Relaxed structures: Fm-3m MgS(100) on I41/a SrWO4(001)

2 cells of MgS(100) on 1 of SrWO4(001), with [010] along [100]; the film is strained by +4.4% and +4.4% in the plane and −2.2% along its normal. The learned potential PET-MAD placed the film on the substrate, for up to three pairs of terminations. DFT then relaxed up to 6 Å on each side of the interface, with the rest of the substrate held and the rest of the film rigid, and the same atoms of each slab alone.

The interface (14 Mg, 28 O, 14 S, 7 Sr and 7 W atoms), relaxed in r2SCAN+rVV10:
70
Lattice="5.4062 0 0 0 5.4062 0 0 0 50.4" pbc="T T F"
O 4.549 1.18 6.777
O 0.85 4.234 6.776
Sr 2.697 2.704 7.728
W 5.401 0.002 7.777
O 1.288 0.875 8.696
O 4.111 4.533 8.694
O 4.134 1.89 9.683
O 1.267 3.517 9.684
W 5.404 2.703 10.645
Sr 2.701 0 10.657
O 0.777 1.449 11.644
O 4.627 3.958 11.644
O 3.48 1.431 12.644
O 1.926 3.975 12.644
Sr 0 0 13.632
W 2.703 2.703 13.632
O 1.431 1.926 14.621
O 3.975 3.48 14.621
O 3.975 0.777 15.604
O 1.431 4.629 15.604
W 2.703 0 16.593
Sr 0 2.703 16.593
O 1.926 1.272 17.581
O 3.48 4.134 17.581
O 4.629 1.272 18.565
O 0.777 4.134 18.565
W 0 0 19.554
Sr 2.703 2.703 19.554
O 1.272 0.777 20.542
O 4.134 4.629 20.542
O 4.148 1.929 21.538
O 1.259 3.477 21.538
Sr 2.704 0 22.513
W 0.001 2.703 22.54
O 0.8 1.418 23.497
O 4.61 3.99 23.496
O 3.575 1.502 24.46
O 1.837 3.907 24.467
Sr 0.002 0 25.484
W 2.707 2.702 25.456
O 1.529 1.728 26.381
O 3.892 3.666 26.381
S 4.115 1.235 28.271
S 1.31 4.157 28.27
Mg 1.393 1.407 28.399
Mg 4.034 3.983 28.399
Mg 4.082 1.307 30.836
Mg 1.344 4.084 30.836
S 1.376 1.375 30.879
S 4.05 4.016 30.879
Mg 1.361 1.344 33.402
S 4.064 1.344 33.402
S 1.361 4.047 33.402
Mg 4.064 4.047 33.402
S 1.361 1.344 35.935
Mg 4.064 1.344 35.935
Mg 1.361 4.047 35.935
S 4.064 4.047 35.935
Mg 1.361 1.344 38.469
S 4.064 1.344 38.469
S 1.361 4.047 38.469
Mg 4.064 4.047 38.469
S 1.36 1.341 40.978
Mg 4.07 1.347 41.044
Mg 1.367 4.05 41.044
S 4.063 4.044 40.978
Mg 1.364 1.348 43.434
Mg 4.067 4.051 43.434
S 4.065 1.342 43.606
S 1.362 4.045 43.606

The strained slab of Fm-3m MgS(100) alone (14 Mg and 14 S atoms), relaxed in r2SCAN+rVV10:
28
Lattice="5.4062 0 0 0 5.4062 0 0 0 28.8" pbc="T T F"
S 4.067 1.343 6.729
S 1.365 4.046 6.729
Mg 1.364 1.347 6.901
Mg 4.067 4.05 6.901
Mg 4.068 1.345 9.291
Mg 1.365 4.048 9.291
S 1.365 1.343 9.357
S 4.068 4.046 9.357
Mg 1.365 1.346 11.867
S 4.068 1.346 11.867
S 1.365 4.049 11.867
Mg 4.068 4.049 11.867
S 1.365 1.346 14.4
Mg 4.068 1.346 14.4
Mg 1.365 4.049 14.4
S 4.068 4.049 14.4
Mg 1.365 1.346 16.933
S 4.068 1.346 16.933
S 1.365 4.049 16.933
Mg 4.068 4.049 16.933
S 1.363 1.342 19.442
S 4.066 4.045 19.442
Mg 4.074 1.349 19.508
Mg 1.37 4.052 19.508
Mg 1.367 1.35 21.899
Mg 4.07 4.053 21.899
S 4.068 1.343 22.071
S 1.365 4.047 22.071
